Relaxed structures: Bi(0001) on SrO-ended SrTiO3(001) (cubic perovskite structure)

The metal film is strained to fit the substrate, and the learned potential PET-MAD placed it. DFT then relaxed the substrate's upper half and the film's two nearest planes, with the rest of the film rigid.

The strained film alone (36 Bi atoms), relaxed in r2SCAN+rVV10:
36
Lattice="3.8971 7.7941 0 -11.6912 3.8971 0 0 0 34.0426" pbc="T T F"
Bi -10.45 3.627 18.685
Bi -5.905 3.618 18.656
Bi -1.374 3.636 18.679
Bi -8.525 7.548 18.713
Bi 0.588 7.541 18.73
Bi -3.971 7.553 18.743
Bi -1.072 1.062 20.304
Bi -8.224 4.945 20.282
Bi -3.703 4.939 20.294
Bi 0.835 4.945 20.317
Bi -6.306 8.855 20.329
Bi -1.735 8.861 20.325
Bi -3.29 2.316 22.834
Bi -10.435 6.213 22.834
Bi -5.888 6.213 22.834
Bi -1.342 6.213 22.834
Bi -8.486 10.11 22.834
Bi -3.94 10.11 22.834
Bi -10.218 3.615 24.447
Bi -5.672 3.615 24.447
Bi -1.125 3.615 24.447
Bi -8.27 7.512 24.447
Bi -3.723 7.512 24.447
Bi 0.823 7.512 24.447
Bi -0.909 1.017 26.846
Bi -8.053 4.914 26.846
Bi -3.507 4.914 26.846
Bi 1.04 4.914 26.846
Bi -6.105 8.811 26.846
Bi -1.558 8.811 26.846
Bi -3.29 2.316 28.458
Bi -10.435 6.213 28.458
Bi -5.888 6.213 28.458
Bi -1.342 6.213 28.458
Bi -8.486 10.11 28.458
Bi -3.94 10.11 28.458

The substrate's slab alone (63 O, 21 Sr and 21 Ti atoms), relaxed in r2SCAN+rVV10:
105
Lattice="3.8971 7.7941 0 -11.6912 3.8971 0 0 0 34.0426" pbc="T T F"
O -3.943 1.911 5.501
O -0.046 1.911 5.501
O -9.785 3.857 5.5
O -5.888 3.857 5.5
O -1.991 3.857 5.5
O 1.906 3.857 5.5
O -7.84 5.808 5.501
O -3.943 5.808 5.501
O -0.046 5.808 5.501
O -5.888 7.754 5.5
O -1.991 7.754 5.5
O 1.906 7.754 5.5
O -7.84 9.705 5.501
O -3.943 9.705 5.501
Ti -5.798 1.997 5.595
Ti -1.901 1.997 5.595
Ti -9.695 5.894 5.595
Ti -5.798 5.894 5.595
Ti -1.901 5.894 5.595
Ti 1.996 5.894 5.595
Ti -5.798 9.791 5.595
Sr -11.678 3.912 7.338
Sr -7.781 3.912 7.338
Sr -3.884 3.912 7.338
Sr 0.014 3.912 7.338
Sr -7.781 7.809 7.338
Sr -3.884 7.809 7.338
Sr 0.013 7.809 7.338
O -1.96 1.939 7.431
O -9.754 5.836 7.431
O -5.857 5.836 7.431
O -1.96 5.836 7.431
O 1.937 5.836 7.431
O -5.857 9.733 7.431
O -1.96 9.733 7.431
Ti -5.846 1.949 9.405
O -3.897 1.949 9.405
Ti -1.949 1.949 9.405
O 0 1.949 9.405
O -9.743 3.897 9.405
O -5.846 3.897 9.405
O -1.949 3.897 9.405
O 1.949 3.897 9.405
Ti -9.743 5.846 9.405
O -7.794 5.846 9.405
Ti -5.846 5.846 9.405
O -3.897 5.846 9.405
Ti -1.949 5.846 9.405
O 0 5.846 9.405
Ti 1.949 5.846 9.405
O -5.846 7.794 9.405
O -1.949 7.794 9.405
O 1.949 7.794 9.405
O -7.794 9.743 9.405
Ti -5.846 9.743 9.405
O -3.897 9.743 9.405
O -5.846 1.948 11.323
O -1.95 1.948 11.323
Sr -7.795 3.896 11.269
Sr -3.898 3.896 11.269
Sr -0.001 3.896 11.269
O -9.744 5.845 11.323
O -5.847 5.845 11.323
O -1.95 5.845 11.323
O 1.948 5.845 11.323
Sr -7.795 7.793 11.269
Sr -3.898 7.793 11.269
Sr -0.001 7.793 11.269
Sr 3.896 7.793 11.269
O -5.847 9.742 11.323
O -3.898 1.948 13.283
Ti -1.949 1.948 13.334
O -0.001 1.948 13.283
O -9.744 3.897 13.283
O -5.847 3.897 13.283
O -1.95 3.897 13.283
O 1.948 3.897 13.283
Ti -9.743 5.845 13.334
O -7.795 5.845 13.283
Ti -5.846 5.845 13.334
O -3.898 5.845 13.283
Ti -1.949 5.845 13.334
O -0.001 5.845 13.283
Ti 1.948 5.845 13.334
O -5.847 7.794 13.283
O -1.95 7.794 13.283
O 1.948 7.794 13.283
O -7.795 9.742 13.283
Ti -5.846 9.742 13.334
O -3.898 9.742 13.283
Ti -1.949 9.742 13.334
Sr -7.795 3.896 15.026
Sr -3.898 3.895 15.026
Sr -0.001 3.896 15.026
Sr -7.795 7.793 15.026
Sr -3.898 7.793 15.026
Sr -0.001 7.793 15.026
Sr 3.896 7.793 15.026
O -5.846 1.948 15.232
O -1.949 1.948 15.232
O -9.743 5.846 15.232
O -5.846 5.846 15.232
O -1.949 5.846 15.232
O 1.948 5.846 15.232
O -5.846 9.743 15.232

The strained film alone (36 Bi atoms), relaxed in r2SCAN+rVV10:
36
Lattice="3.8971 7.7941 0 -11.6912 3.8971 0 0 0 34.0426" pbc="T T F"
Bi -10.518 3.791 17.28
Bi -5.972 3.791 17.28
Bi -1.425 3.791 17.28
Bi -8.57 7.688 17.28
Bi -4.023 7.688 17.28
Bi 0.523 7.688 17.28
Bi -1.155 1.201 18.891
Bi -8.3 5.098 18.891
Bi -3.753 5.098 18.891
Bi 0.793 5.098 18.891
Bi -6.351 8.995 18.891
Bi -1.805 8.995 18.891
Bi -3.348 2.472 21.388
Bi 1.199 2.472 21.388
Bi -5.946 6.37 21.388
Bi -1.399 6.37 21.388
Bi 3.147 6.37 21.388
Bi -3.997 10.267 21.388
Bi -10.276 3.771 23.001
Bi -5.729 3.771 23.001
Bi -1.183 3.771 23.001
Bi -8.327 7.669 23.001
Bi -3.781 7.669 23.001
Bi 0.766 7.669 23.001
Bi -0.966 1.173 25.399
Bi -8.111 5.07 25.399
Bi -3.564 5.07 25.399
Bi 0.982 5.07 25.399
Bi -6.162 8.968 25.399
Bi -1.616 8.968 25.399
Bi -3.348 2.472 27.012
Bi 1.199 2.472 27.012
Bi -5.946 6.37 27.012
Bi -1.399 6.37 27.012
Bi 3.147 6.37 27.012
Bi -3.997 10.267 27.012
